Relaxed surfaces of MgSnF6 (R-3)

Miller indices refer to the conventional cell with roughly a = 5.2 Å, c = 13.7 Å. A slab's termination, or an adsorbate's site, needn't be the most stable one. Unless it was free, the lattice is the bulk crystal's, which may come from another functional.

A (01-12) slab (12 F, 2 Mg and 2 Sn atoms), relaxed in r2SCAN:
16
Lattice="5.1975 0 0 0 5.4771 0 0 0 21.841" pbc="T T F"
F 0.514 0.209 7.005
F 4.036 1.919 8.565
F 3.571 4.608 8.584
Sn 5.162 0.298 8.811
F 1.49 1.475 9.325
Mg 2.62 3.055 9.263
F 1.014 4.154 9.323
F 4.642 0.399 10.736
F 3.155 3.156 11.105
F 1.108 2.081 12.516
F 1.585 4.879 12.518
Mg 5.176 0.501 12.578
Sn 2.635 3.258 13.03
F 3.76 1.637 13.276
F 4.226 4.425 13.257
F 2.084 3.346 14.836
